Relaxed structures from a DFT study of Bi on As's site at the intrinsic stacking fault on (111) in AlAs (F-43m)

They can include metastable forms and reference structures, such as a clean host or a free molecule. Learned potentials proposed many of the starting structures, and made any amorphous part.

A guest at one site (Al96As95Bi), relaxed in r2SCAN:
192
Lattice="12.0466 -6.9551 0 0 13.9102 0 0 0 26.2534" pbc="T T T"
As 6.015 -3.473 2.437
As 10.037 -3.477 2.439
As -0.001 0.001 2.441
As 4.015 0.002 2.439
As 8.03 0.001 2.447
As 2.008 3.478 2.439
As 6.03 3.483 2.437
As 10.038 3.477 2.439
As -0.001 6.947 2.437
As 4.014 6.956 2.447
As 8.029 6.957 2.439
As 2.006 10.432 2.439
Al 8.022 -4.632 3.246
Al 4.022 2.323 3.246
Al -0.001 9.265 3.245
Al 2.008 -1.159 3.255
Al 6.02 -1.157 3.262
Al 10.037 -1.161 3.262
Al -0.001 2.321 3.255
Al 8.032 2.32 3.262
Al 2.007 5.794 3.262
Al 6.024 5.798 3.262
Al 10.037 5.796 3.255
Al 4.012 9.275 3.262
As 8.015 -4.628 5.698
As 2.008 -1.16 5.712
As 6.019 -1.157 5.721
As 10.038 -1.164 5.721
As 0 2.319 5.712
As 4.032 2.328 5.698
As 8.035 2.32 5.721
As 2.008 5.791 5.722
As 6.027 5.798 5.721
As 10.038 5.795 5.711
As 0 9.254 5.698
As 4.011 9.275 5.721
Al 10.02 -5.785 6.502
Al 4.012 -2.317 6.541
Al 8.026 -2.318 6.536
Al 2.027 1.17 6.502
Al 6.026 1.162 6.537
Al 10.04 1.154 6.536
Al 0 4.633 6.541
Al 4.02 4.638 6.537
Al 8.034 4.638 6.541
Al 2.006 8.11 6.537
Al 6.02 8.118 6.536
Al 0 11.569 6.502
As 10.01 -5.78 8.948
As 2.038 1.175 8.948
As 0.001 11.556 8.948
As 4.013 -2.317 9.003
As 8.027 -2.32 8.995
As 6.027 1.163 8.996
As 10.042 1.153 8.995
As 0.001 4.631 9.003
As 4.022 4.636 8.996
As 8.036 4.638 9.003
As 2.006 8.109 8.996
As 6.022 8.118 8.995
Al 0.001 -0.001 9.622
Al 6.02 -3.476 9.829
Al 10.034 -3.478 9.822
Al 4.02 0.004 9.822
Al 8.032 -0.001 9.819
Al 2.015 3.477 9.822
Al 6.029 3.479 9.83
Al 10.043 3.47 9.822
Al 0.001 6.949 9.83
Al 4.017 6.955 9.819
Al 8.029 6.958 9.822
Al 2.006 10.426 9.822
As 6.017 -3.474 12.297
As 10.013 -3.435 12.292
Bi 0.004 -0.003 12.28
As 4.07 0.001 12.293
As 8.033 -0.002 12.284
As 10.016 3.428 12.292
As 2.038 3.522 12.292
As 6.034 3.48 12.298
As 0.002 6.944 12.298
As 4.018 6.954 12.284
As 7.981 6.956 12.292
As 2.034 10.384 12.292
Al 4.012 -2.317 13.129
Al 8.011 -2.298 13.123
Al 10.032 1.126 13.123
Al 6.056 1.165 13.123
Al 0.002 4.629 13.129
Al 8.039 4.638 13.129
Al 4.04 4.658 13.123
Al 2.018 8.082 13.123
Al 5.995 8.121 13.123
Al 9.889 -5.71 13.183
Al 2.163 1.247 13.184
Al 0.002 11.412 13.184
As 10.014 -5.782 15.633
As 4.011 -2.316 15.596
As 8.027 -2.316 15.591
As 10.04 1.15 15.591
As 2.037 1.174 15.634
As 6.032 1.162 15.591
As 0.002 4.628 15.596
As 4.024 4.64 15.591
As 8.04 4.639 15.596
As 2.01 8.105 15.591
As 6.019 8.117 15.591
As 0.002 11.56 15.633
Al 6.021 -3.476 16.411
Al 10.032 -3.465 16.429
Al 0.002 -0.001 16.384
Al 4.034 -0.001 16.43
Al 8.033 -0.002 16.415
Al 2.019 3.491 16.43
Al 6.03 3.479 16.411
Al 10.033 3.461 16.429
Al 0.002 6.949 16.411
Al 4.018 6.955 16.415
Al 8.017 6.954 16.429
Al 2.017 10.417 16.429
As 6.024 -3.478 18.87
As 10.038 -3.471 18.882
As 0.001 -0.001 18.85
As 4.023 -0.003 18.883
As 8.032 -0.001 18.872
As 2.01 3.485 18.883
As 6.024 3.477 18.87
As 10.034 3.472 18.882
As 0.001 6.955 18.87
As 4.016 6.955 18.872
As 8.025 6.952 18.882
As 2.014 10.427 18.883
Al 8.03 -4.636 19.691
Al 2.007 -1.158 19.683
Al 6.029 -1.163 19.695
Al 10.04 -1.154 19.695
Al 0.001 2.316 19.683
Al 4.018 2.319 19.691
Al 8.027 2.315 19.695
Al 2.008 5.801 19.695
Al 6.02 5.793 19.695
Al 10.042 5.797 19.683
Al 0.001 9.271 19.691
Al 4.021 9.271 19.695
As 8.03 -4.636 22.148
As 2.006 -1.158 22.141
As 0 2.317 22.141
As 4.016 2.319 22.149
As 10.04 5.797 22.141
As -0.001 9.273 22.149
As 6.025 -1.16 22.151
As 10.038 -1.157 22.15
As 8.029 2.318 22.15
As 2.008 5.799 22.151
As 6.021 5.796 22.15
As 4.017 9.273 22.151
Al 10.039 -5.796 22.961
Al 4.013 -2.317 22.96
Al 8.032 -2.318 22.967
Al 2.007 1.16 22.962
Al 6.022 1.159 22.967
Al 10.038 1.16 22.967
Al 0 4.635 22.96
Al 4.014 4.637 22.967
Al 8.032 4.638 22.96
Al 2.008 8.116 22.967
Al 6.023 8.114 22.967
Al -0.001 11.593 22.961
As 10.038 -5.795 25.419
As 4.012 -2.316 25.416
As 8.029 -2.317 25.423
As 2.006 1.16 25.419
As 6.023 1.16 25.423
As 10.038 1.159 25.423
As -0.001 4.635 25.416
As 4.015 4.638 25.423
As 8.033 4.639 25.416
As 12.045 4.638 25.419
As 2.007 8.114 25.423
As 6.021 8.115 25.423
Al 6.018 -3.474 26.234
Al 10.038 -3.477 26.236
Al -0.001 0.001 26.237
Al 4.014 0.001 26.236
Al 8.03 0.001 26.242
Al 2.007 3.478 26.236
Al 6.026 3.481 26.235
Al 10.038 3.479 26.236
Al -0.001 6.952 26.234
Al 4.014 6.956 26.242
Al 8.03 6.956 26.236
Al 2.006 10.434 26.236

A guest at one site (Al96As95Bi), relaxed in r2SCAN:
192
Lattice="12.0466 -6.9551 0 0 13.9102 0 0 0 26.2534" pbc="T T T"
As 6.023 -3.478 2.444
As 10.04 -3.478 2.449
As 0.001 0 2.445
As 4.016 0 2.445
As 8.031 0.001 2.444
As 2.009 3.477 2.445
As 6.023 3.477 2.449
As 10.041 3.477 2.444
As 0 6.953 2.444
As 4.017 6.954 2.444
As 8.033 6.956 2.444
As 2.008 10.433 2.449
Al 8.03 -4.636 3.261
Al 2.009 -1.158 3.264
Al 6.024 -1.16 3.262
Al 10.038 -1.159 3.261
Al 0.002 2.317 3.264
Al 4.015 2.317 3.264
Al 8.034 2.319 3.261
Al 2.009 5.796 3.262
Al 6.026 5.797 3.261
Al 10.039 5.795 3.262
Al 0.001 9.271 3.261
Al 4.016 9.271 3.261
As 8.027 -4.635 5.717
As 2.008 -1.16 5.72
As 6.023 -1.16 5.72
As 10.035 -1.158 5.717
As 0 2.318 5.72
As 4.015 2.318 5.72
As 8.035 2.32 5.717
As 2.008 5.795 5.72
As 6.027 5.797 5.717
As 10.039 5.795 5.72
As 0 9.268 5.717
As 4.015 9.268 5.717
Al 10.034 -5.794 6.53
Al 8.03 -2.319 6.538
Al 12.042 -2.317 6.53
Al 2.008 1.158 6.539
Al 6.028 1.161 6.53
Al 10.039 1.158 6.538
Al 4.02 4.638 6.53
Al 8.032 4.636 6.538
Al 2.008 8.113 6.539
Al 6.023 8.114 6.538
Al 0 11.586 6.53
Al 4.015 11.586 6.53
As 8.032 -2.32 8.997
As 12.037 -2.313 8.984
As 2.007 1.158 8.996
As 6.033 1.163 8.984
As 10.038 1.158 8.996
As 4.024 4.642 8.984
As 8.029 4.635 8.997
As 12.045 4.625 8.984
As 2.007 8.115 8.997
As 6.023 8.114 8.996
As 10.028 8.118 8.984
As 4.016 11.58 8.984
Al 6.025 -3.479 9.821
Al 10.039 -3.479 9.823
Al 4.032 -0.011 9.788
Al 8.033 -0.002 9.821
Al 2.007 3.496 9.788
Al 6.022 3.476 9.823
Al 10.036 3.476 9.821
Al 12.029 6.945 9.788
Al 0 6.957 9.821
Al 4.015 6.957 9.821
Al 8.028 6.953 9.821
Al 2.007 10.433 9.823
As 4.043 -0.017 12.243
As 2.007 3.51 12.243
As 12.016 6.937 12.242
As 6.027 -3.479 12.288
As 10.042 -3.48 12.293
As 8.033 -0.003 12.288
As 6.019 3.475 12.293
As 10.034 3.475 12.287
As 0 6.959 12.288
As 4.014 6.959 12.288
As 8.027 6.952 12.287
As 2.007 10.437 12.293
Al 2.006 1.158 12.921
Al 4.021 -2.319 13.114
Al 8.033 -2.32 13.117
Al 6.025 1.154 13.113
Al 10.038 1.159 13.114
Al 0.002 4.642 13.113
Al 4.012 4.642 13.113
Al 8.027 4.635 13.117
Al 12.04 4.635 13.113
Al 2.007 8.117 13.117
Al 6.022 8.114 13.114
Al 10.034 8.109 13.113
As 8.039 -2.322 15.585
As 12.023 -2.271 15.583
Bi 2.007 1.16 15.581
As 6.076 1.157 15.583
As 10.039 1.159 15.58
As 8.023 4.633 15.585
As 12.017 4.593 15.583
As 4.039 4.684 15.584
As 2.008 8.124 15.585
As 6.023 8.115 15.58
As 9.986 8.112 15.583
As 4.044 11.549 15.584
Al 10.044 -3.479 16.408
Al 8.06 -0.009 16.409
Al 12.041 0.031 16.409
Al 6.019 3.476 16.408
Al 10.015 3.457 16.409
Al 8.001 6.946 16.409
Al 4.022 6.986 16.409
Al 2.008 10.439 16.408
Al 6.047 10.413 16.409
Al 4.168 -0.087 16.472
Al 2.008 3.655 16.473
Al 11.892 6.867 16.473
As 6.03 -3.478 18.87
As 10.038 -3.476 18.866
As 4.043 -0.015 18.915
As 8.036 -0.004 18.87
As 2.008 3.51 18.915
As 6.025 3.479 18.866
As 10.033 3.477 18.87
As 12.02 6.94 18.915
As 0.002 6.962 18.87
As 4.014 6.962 18.87
As 8.027 6.951 18.87
As 2.008 10.433 18.866
Al 12.042 -4.633 19.689
Al 6.045 -1.17 19.72
Al 10.045 -1.157 19.688
Al 4.022 2.322 19.689
Al 8.03 2.314 19.688
Al 12.044 2.323 19.688
Al 2.008 5.821 19.72
Al 6.019 5.798 19.688
Al 10.018 5.784 19.72
Al 4.019 9.278 19.688
Al 8.033 9.27 19.688
Al 2.008 12.746 19.689
As 8.034 -4.638 22.147
As 2.009 -1.159 22.148
As 10.043 -1.159 22.147
As 0 2.319 22.148
As 4.017 2.32 22.149
As 8.03 2.317 22.147
As 6.021 5.796 22.147
As 0 9.277 22.147
As 4.017 9.277 22.147
As 6.036 -1.165 22.17
As 2.009 5.81 22.171
As 10.028 5.79 22.171
Al 10.04 -5.796 22.969
Al 4.017 -2.317 22.969
Al 8.042 -2.323 22.975
Al 2.009 1.16 22.964
Al 6.024 1.159 22.969
Al 10.04 1.16 22.964
Al 0.002 4.638 22.969
Al 4.016 4.638 22.969
Al 8.022 4.632 22.976
Al 2.009 8.127 22.976
Al 6.024 8.115 22.964
Al 0 11.593 22.969
As 10.04 -5.795 25.426
As 4.016 -2.318 25.426
As 8.037 -2.321 25.431
As 2.009 1.159 25.422
As 6.024 1.16 25.426
As 10.04 1.159 25.421
As 0.001 4.636 25.426
As 4.017 4.636 25.426
As 8.028 4.634 25.431
As 2.009 8.119 25.431
As 6.025 8.114 25.421
As 0.002 11.592 25.426
Al 6.025 -3.478 26.24
Al 10.043 -3.479 26.247
Al 0.002 0 26.241
Al 4.016 0 26.241
Al 8.033 0 26.24
Al 2.009 3.477 26.241
Al 6.022 3.476 26.247
Al 10.04 3.477 26.24
Al 0.001 6.955 26.24
Al 4.017 6.956 26.24
Al 8.032 6.955 26.24
Al 2.009 10.436 26.247

A guest at one site (Al96As95Bi), relaxed in r2SCAN:
192
Lattice="12.0466 -6.9551 0 0 13.9102 0 0 0 26.2534" pbc="T T T"
As 6.02 -3.477 2.442
As 10.023 -3.468 2.42
As -0.001 0 2.435
As 4.016 0 2.435
As 8.029 0.002 2.442
As 2.008 3.478 2.435
As 6.039 3.487 2.42
As 10.042 3.478 2.442
As -0.001 6.952 2.442
As 4.016 6.952 2.442
As 8.033 6.957 2.442
As 2.008 10.414 2.42
Al 12.027 -4.625 3.226
Al 4.035 2.33 3.226
Al 2.008 12.729 3.226
Al 8.029 -4.634 3.258
Al 6.022 -1.158 3.26
Al 10.035 -1.158 3.258
Al 8.033 2.321 3.258
Al 2.008 5.795 3.26
Al 6.026 5.797 3.258
Al 10.04 5.797 3.26
Al 0.001 9.27 3.258
Al 4.015 9.27 3.258
As 8.031 -4.636 5.718
As 12.016 -4.619 5.673
As 6.027 -1.161 5.721
As 10.038 -1.16 5.718
As 4.047 2.336 5.674
As 8.031 2.32 5.718
As 2.008 5.8 5.721
As 6.025 5.796 5.718
As 10.036 5.794 5.721
As 0.001 9.273 5.718
As 4.015 9.273 5.718
As 2.008 12.715 5.673
Al 2.008 1.159 6.339
Al 4.022 -2.319 6.538
Al 8.035 -2.32 6.545
Al 6.027 1.155 6.539
Al 10.039 1.159 6.535
Al 0.002 4.642 6.538
Al 4.014 4.642 6.538
Al 8.028 4.635 6.545
Al 12.041 4.636 6.538
Al 2.008 8.118 6.545
Al 6.024 8.114 6.535
Al 10.036 8.11 6.538
As 8.038 -2.322 9.006
As 12.019 -2.273 9.001
Bi 2.009 1.16 8.989
As 6.076 1.161 9.001
As 10.039 1.159 8.992
As 8.025 4.633 9.006
As 12.023 4.591 9.001
As 4.043 4.682 9.001
As 2.008 8.122 9.006
As 6.024 8.114 8.993
As 9.987 8.116 9.001
As 4.041 11.546 9.001
Al 10.042 -3.479 9.84
Al 8.061 -0.006 9.831
Al 12.038 0.029 9.831
Al 6.022 3.477 9.841
Al 10.02 3.456 9.83
Al 8.003 6.949 9.831
Al 4.026 6.984 9.831
Al 2.009 10.435 9.841
Al 6.045 10.41 9.831
Al 4.17 -0.089 9.89
Al 2.008 3.655 9.89
Al 11.894 6.867 9.889
As 6.03 -3.481 12.299
As 10.045 -3.481 12.306
As 4.043 -0.016 12.34
As 8.038 -0.003 12.299
As 2.008 3.509 12.34
As 6.018 3.474 12.307
As 10.034 3.474 12.299
As 12.021 6.94 12.339
As 0 6.962 12.299
As 4.016 6.962 12.299
As 8.026 6.952 12.299
As 2.009 10.439 12.307
Al 8.036 -2.321 13.126
Al 12.039 -2.304 13.145
Al 2.008 1.159 13.097
Al 6.04 1.159 13.145
Al 10.039 1.16 13.128
Al 8.028 4.634 13.126
Al 12.039 4.623 13.145
Al 4.024 4.651 13.145
Al 2.008 8.119 13.126
Al 6.024 8.114 13.128
Al 10.024 8.114 13.145
Al 4.025 11.578 13.145
As 10.033 -5.792 15.606
As 8.03 -2.317 15.593
As 12.041 -2.315 15.606
As 2.008 1.16 15.572
As 6.03 1.163 15.606
As 10.039 1.16 15.594
As 4.022 4.64 15.606
As 8.034 4.638 15.593
As 2.008 8.112 15.593
As 6.024 8.115 15.594
As 0.001 11.585 15.606
As 4.016 11.585 15.606
Al 6.026 -3.48 16.415
Al 10.034 -3.474 16.419
Al 0.003 0.002 16.403
Al 4.014 0.001 16.403
Al 8.035 0 16.415
Al 2.008 3.476 16.403
Al 6.029 3.481 16.419
Al 10.037 3.475 16.415
Al -0.001 6.959 16.415
Al 4.017 6.959 16.415
Al 8.028 6.955 16.415
Al 2.008 10.427 16.419
As 6.024 -3.478 18.871
As 10.037 -3.477 18.874
As 0.002 0.001 18.862
As 4.014 0.001 18.862
As 8.033 0 18.871
As 2.008 3.476 18.862
As 6.025 3.479 18.874
As 10.038 3.477 18.871
As 0 6.957 18.871
As 4.016 6.957 18.871
As 8.03 6.955 18.871
As 2.008 10.431 18.874
Al 8.031 -4.637 19.689
Al 2.008 -1.158 19.683
Al 6.022 -1.158 19.681
Al 10.039 -1.158 19.689
Al 0.001 2.318 19.683
Al 4.015 2.318 19.683
Al 8.032 2.318 19.689
Al 2.008 5.794 19.681
Al 6.023 5.797 19.689
Al 10.041 5.797 19.681
Al -0.001 9.274 19.689
Al 4.017 9.274 19.689
As 8.03 -4.636 22.145
As 2.008 -1.158 22.141
As 6.02 -1.157 22.138
As 10.038 -1.158 22.145
As 0 2.318 22.141
As 4.015 2.318 22.141
As 8.032 2.319 22.145
As 2.008 5.793 22.137
As 6.024 5.797 22.145
As 10.041 5.798 22.137
As -0.001 9.273 22.145
As 4.016 9.273 22.145
Al 10.039 -5.796 22.957
Al 4.015 -2.318 22.958
Al 8.027 -2.316 22.956
Al 2.008 1.16 22.959
Al 6.023 1.159 22.958
Al 10.039 1.159 22.964
Al 0 4.637 22.957
Al 4.015 4.637 22.957
Al 8.035 4.639 22.956
Al 2.008 8.11 22.956
Al 6.023 8.115 22.964
Al 0 11.592 22.957
As 10.038 -5.795 25.414
As 4.015 -2.319 25.414
As 8.023 -2.314 25.412
As 12.045 -2.318 25.414
As 2.008 1.159 25.417
As 6.023 1.16 25.414
As 10.039 1.159 25.421
As 4.016 4.637 25.414
As 8.038 4.641 25.412
As 2.008 8.106 25.412
As 6.023 8.114 25.421
As 0 11.591 25.414
Al 12.045 -6.956 26.231
Al 6.021 -3.477 26.236
Al 10.031 -3.473 26.22
Al 4.017 -0.001 26.231
Al 8.029 0.002 26.236
Al 2.008 3.479 26.231
Al 6.031 3.482 26.221
Al 10.041 3.478 26.236
Al -0.001 6.953 26.236
Al 4.016 6.953 26.236
Al 8.032 6.957 26.236
Al 2.008 10.424 26.22

A guest at one site (Al96As95Bi), relaxed in r2SCAN:
192
Lattice="12.0466 -6.9551 0 0 13.9102 0 0 0 26.2534" pbc="T T T"
As 6.029 -3.48 2.446
As 10.012 -3.432 2.444
Bi 0 0.001 2.443
As 4.068 0.001 2.444
As 8.031 0.001 2.438
As 10.013 3.433 2.444
As 2.034 3.523 2.444
As 6.017 3.475 2.446
As 0 6.962 2.446
As 4.015 6.956 2.438
As 7.979 6.956 2.444
As 2.033 10.388 2.444
Al 8.033 -4.637 3.272
Al 2.162 -1.247 3.331
Al 6.052 -1.167 3.268
Al 10.032 -1.13 3.268
Al 4.014 2.318 3.272
Al 8.01 2.298 3.268
Al 0 2.497 3.331
Al 9.885 5.708 3.331
Al 2.015 5.826 3.268
Al 5.994 5.788 3.268
Al 0 9.276 3.272
Al 4.037 9.253 3.268
As 8.03 -4.636 5.73
As 6.028 -1.163 5.73
As 10.04 -1.153 5.73
As 4.017 2.32 5.729
As 8.025 2.317 5.73
As 2.006 5.802 5.73
As 6.019 5.792 5.73
As 0 9.272 5.729
As 4.022 9.272 5.73
As 2.035 -1.174 5.775
As 0 2.35 5.775
As 10.012 5.781 5.775
Al 10.034 -5.792 6.55
Al 8.036 -2.316 6.549
Al 2.013 1.163 6.55
Al 6.023 1.155 6.549
Al 10.035 1.163 6.549
Al 4.011 4.639 6.549
Al 2.012 8.118 6.549
Al 6.024 8.11 6.549
Al 0 11.586 6.549
Al 4.036 -2.33 6.579
Al 8.01 4.625 6.58
Al 0 4.661 6.579
As 10.038 -5.795 9.008
As 4.027 -2.324 9.029
As 8.034 -2.318 9.008
As 2.009 1.16 9.008
As 6.022 1.158 9.008
As 10.038 1.162 9.008
As 4.013 4.637 9.008
As 8.02 4.631 9.029
As 0 4.651 9.029
As 2.009 8.117 9.008
As 6.025 8.113 9.008
As 0 11.592 9.008
Al 6.033 -3.482 9.842
Al 10.039 -3.476 9.835
Al 0 0.001 9.831
Al 4.016 0 9.835
Al 8.031 0.001 9.832
Al 2.007 3.479 9.835
Al 6.014 3.473 9.842
Al 10.038 3.478 9.835
Al 0 6.967 9.842
Al 4.016 6.956 9.832
Al 8.031 6.955 9.835
Al 2.009 10.433 9.835
As 6.027 -3.479 12.304
As 10.038 -3.477 12.299
As 0 0.001 12.296
As 4.015 0.002 12.299
As 8.031 0.001 12.297
As 2.008 3.478 12.299
As 6.019 3.476 12.304
As 10.039 3.479 12.299
As 0 6.961 12.304
As 4.015 6.956 12.297
As 8.031 6.957 12.299
As 2.007 10.434 12.299
Al 10.039 -5.795 13.122
Al 4.016 -2.318 13.118
Al 8.033 -2.316 13.124
Al 2.007 1.16 13.122
Al 6.023 1.158 13.124
Al 10.037 1.161 13.124
Al 0 4.638 13.118
Al 4.014 4.639 13.124
Al 8.031 4.638 13.118
Al 2.009 8.117 13.124
Al 6.023 8.113 13.124
Al 0 11.594 13.122
As 10.039 -5.795 15.586
As 4.014 -2.316 15.582
As 8.031 -2.316 15.588
As 2.008 1.161 15.586
As 6.024 1.16 15.588
As 10.038 1.16 15.588
As 0 4.637 15.582
As 4.016 4.639 15.588
As 8.032 4.639 15.582
As 2.009 8.115 15.588
As 6.022 8.115 15.588
As 0 11.594 15.586
Al 6.021 -3.474 16.399
Al 10.039 -3.476 16.401
Al 0 0.002 16.403
Al 4.016 0.001 16.401
Al 8.031 0.002 16.406
Al 2.007 3.479 16.401
Al 6.026 3.481 16.399
Al 10.038 3.479 16.401
Al 0 6.954 16.399
Al 4.016 6.957 16.406
Al 8.031 6.956 16.401
Al 2.008 10.434 16.401
As 6.017 -3.472 18.854
As 10.038 -3.476 18.858
As 0 0.001 18.86
As 4.016 0.002 18.858
As 8.031 0.001 18.863
As 2.009 3.479 18.857
As 6.03 3.483 18.854
As 10.039 3.478 18.858
As 0 6.949 18.854
As 4.016 6.956 18.863
As 8.03 6.957 18.858
As 2.007 10.433 18.858
Al 8.024 -4.631 19.664
Al 2.009 -1.159 19.674
Al 6.022 -1.157 19.678
Al 10.038 -1.159 19.678
Al 0 2.321 19.674
Al 4.023 2.324 19.664
Al 8.033 2.32 19.678
Al 2.008 5.796 19.678
Al 6.025 5.799 19.678
Al 10.038 5.797 19.674
Al 0 9.267 19.664
Al 4.014 9.275 19.678
As 8.016 -4.627 22.117
As 2.008 -1.158 22.131
As 6.021 -1.156 22.137
As 10.038 -1.161 22.137
As 0 2.32 22.131
As 4.031 2.328 22.117
As 8.034 2.32 22.137
As 2.009 5.794 22.137
As 6.025 5.799 22.137
As 10.038 5.797 22.131
As 0 9.257 22.117
As 4.013 9.275 22.137
Al 10.02 -5.784 22.923
Al 2.027 1.171 22.923
Al 0 11.571 22.924
Al 4.014 -2.317 22.955
Al 8.028 -2.316 22.954
Al 6.026 1.162 22.954
Al 10.04 1.157 22.954
Al 0 4.636 22.955
Al 4.018 4.639 22.954
Al 8.032 4.639 22.955
Al 2.007 8.112 22.954
Al 6.021 8.117 22.954
As 10.009 -5.778 25.371
As 4.019 -2.319 25.415
As 8.03 -2.318 25.414
As 2.038 1.177 25.371
As 6.024 1.161 25.414
As 10.039 1.159 25.414
As 0 4.641 25.415
As 4.016 4.638 25.414
As 8.028 4.636 25.415
As 2.007 8.114 25.414
As 6.023 8.116 25.414
As 0 11.558 25.371
Al 0 0.001 26.044
Al 6.026 -3.478 26.239
Al 10.041 -3.471 26.234
Al 4.019 -0.004 26.234
Al 8.031 0.001 26.232
Al 2.005 3.484 26.234
Al 6.021 3.477 26.239
Al 10.033 3.478 26.234
Al 0 6.959 26.239
Al 4.016 6.956 26.232
Al 8.028 6.951 26.234
Al 2.014 10.433 26.234

A guest at one site (Al96As95Bi), relaxed in r2SCAN:
192
Lattice="12.0466 -6.9551 0 0 13.9102 0 0 0 26.2534" pbc="T T T"
Al 4.169 -0.087 0.051
Al 2.008 3.657 0.053
Al 11.893 6.868 0.052
As 6.029 -3.478 2.451
As 10.037 -3.475 2.45
As 4.043 -0.014 2.495
As 8.035 -0.003 2.451
As 2.008 3.511 2.496
As 6.024 3.48 2.45
As 10.033 3.478 2.452
As 12.02 6.941 2.496
As 0.002 6.963 2.452
As 4.014 6.963 2.452
As 8.027 6.952 2.452
As 2.008 10.433 2.45
Al 12.041 -4.632 3.271
Al 6.044 -1.169 3.301
Al 10.044 -1.156 3.271
Al 4.021 2.323 3.271
Al 8.03 2.315 3.271
Al 12.043 2.323 3.271
Al 2.008 5.822 3.302
Al 6.019 5.799 3.271
Al 10.018 5.786 3.302
Al 4.019 9.278 3.271
Al 8.032 9.27 3.271
Al 2.008 12.747 3.271
As 8.033 -4.638 5.73
As 2.008 -1.159 5.73
As 10.042 -1.159 5.73
As -0.001 2.32 5.73
As 4.016 2.32 5.73
As 8.029 2.318 5.73
As 6.02 5.796 5.73
As -0.001 9.278 5.73
As 4.016 9.278 5.73
As 6.035 -1.164 5.752
As 2.008 5.81 5.753
As 10.028 5.791 5.753
Al 2.008 1.16 6.546
Al 10.039 1.161 6.546
Al 6.023 8.115 6.546
Al 10.039 -5.795 6.551
Al 4.016 -2.317 6.551
Al 8.041 -2.323 6.558
Al 6.023 1.16 6.551
Al 0 4.638 6.551
Al 4.015 4.638 6.551
Al 8.021 4.632 6.558
Al 2.008 8.127 6.558
Al 0 11.594 6.551
As 10.039 -5.795 9.008
As 4.015 -2.318 9.007
As 8.035 -2.32 9.012
As 2.008 1.16 9.003
As 6.023 1.16 9.007
As 10.039 1.16 9.003
As 0 4.637 9.008
As 4.016 4.637 9.007
As 8.027 4.635 9.012
As 2.008 8.12 9.012
As 6.023 8.115 9.003
As 0.001 11.593 9.007
Al 6.023 -3.478 9.828
Al 10.041 -3.478 9.835
Al 0.001 0.001 9.829
Al 4.015 0.001 9.829
Al 8.032 0.001 9.828
Al 2.008 3.478 9.829
Al 6.021 3.477 9.835
Al 10.039 3.477 9.828
Al -0.001 6.956 9.829
Al 4.016 6.956 9.828
Al 8.03 6.956 9.829
Al 2.008 10.436 9.835
As 10.039 -3.478 12.298
As 0 0 12.294
As 4.015 0 12.293
As 8.032 0.001 12.292
As 12.045 0 12.293
As 2.008 3.477 12.294
As 6.023 3.477 12.298
As 10.04 3.476 12.293
As 4.017 6.955 12.293
As 8.031 6.956 12.293
As 2.008 10.432 12.298
As 6.022 10.431 12.292
Al 10.039 -5.797 13.117
Al 4.016 -2.318 13.117
Al 8.029 -2.317 13.114
Al 2.008 1.159 13.118
Al 6.024 1.158 13.117
Al 10.039 1.159 13.119
Al 0.001 4.637 13.117
Al 4.015 4.637 13.117
Al 8.034 4.638 13.114
Al 2.008 8.111 13.114
Al 6.023 8.114 13.119
Al -0.001 11.592 13.117
As 10.038 -5.796 15.581
As 8.025 -2.315 15.577
As 2.008 1.159 15.582
As 6.024 1.159 15.581
As 10.039 1.159 15.584
As -0.001 4.637 15.581
As 4.017 4.636 15.581
As 8.038 4.64 15.577
As 2.008 8.106 15.577
As 6.024 8.114 15.584
As 0 11.59 15.581
As 4.016 11.59 15.581
Al 6.022 -3.478 16.4
Al 10.032 -3.474 16.386
Al 4.017 -0.001 16.396
Al 8.031 0.001 16.4
Al 2.008 3.479 16.396
Al 6.031 3.481 16.386
Al 10.041 3.477 16.401
Al 0 6.953 16.401
Al 4.017 6.953 16.4
Al 8.032 6.956 16.401
Al 2.008 10.424 16.386
Al -0.001 13.909 16.396
As 10.024 -3.469 18.838
As 6.039 3.486 18.838
As 2.008 10.414 18.839
As 6.021 -3.478 18.859
As 0 -0.001 18.853
As 4.016 -0.001 18.852
As 8.03 0.002 18.859
As 2.008 3.478 18.853
As 10.042 3.478 18.859
As -0.001 6.952 18.859
As 4.017 6.952 18.859
As 8.033 6.957 18.859
Al 12.028 -4.626 19.645
Al 4.035 2.329 19.645
Al 2.008 12.729 19.645
Al 8.029 -4.635 19.676
Al 6.023 -1.159 19.676
Al 10.036 -1.159 19.676
Al 8.034 2.32 19.676
Al 2.008 5.794 19.676
Al 6.027 5.797 19.676
Al 10.04 5.796 19.676
Al 0.001 9.27 19.676
Al 4.015 9.27 19.676
As 8.031 -4.636 22.136
As 12.017 -4.619 22.093
As 6.027 -1.161 22.136
As 10.039 -1.159 22.136
As 4.045 2.336 22.093
As 8.032 2.319 22.136
As 2.008 5.8 22.137
As 6.024 5.796 22.136
As 10.036 5.794 22.137
As 0.001 9.273 22.136
As 4.016 9.273 22.136
As 2.008 12.717 22.093
Al 2.008 1.159 22.766
Al 4.022 -2.318 22.955
Al 8.034 -2.319 22.96
Al 6.027 1.155 22.955
Al 10.039 1.16 22.954
Al 0.003 4.642 22.955
Al 4.013 4.642 22.955
Al 8.029 4.636 22.96
Al 12.041 4.637 22.955
Al 2.008 8.118 22.96
Al 6.024 8.115 22.954
Al 10.036 8.11 22.955
As 8.037 -2.32 25.42
As 12.02 -2.272 25.419
Bi 2.007 1.161 25.418
As 6.076 1.161 25.418
As 10.039 1.161 25.414
As 8.025 4.635 25.421
As 12.021 4.593 25.419
As 4.042 4.683 25.419
As 2.008 8.122 25.421
As 6.023 8.116 25.414
As 9.987 8.116 25.419
As 4.041 11.548 25.418
Al 10.04 -3.477 26.247
Al 8.06 -0.006 26.243
Al 12.039 0.03 26.243
Al 6.022 3.478 26.246
Al 10.018 3.458 26.243
Al 8.003 6.949 26.243
Al 4.023 6.985 26.243
Al 2.008 10.436 26.246
Al 6.045 10.413 26.243
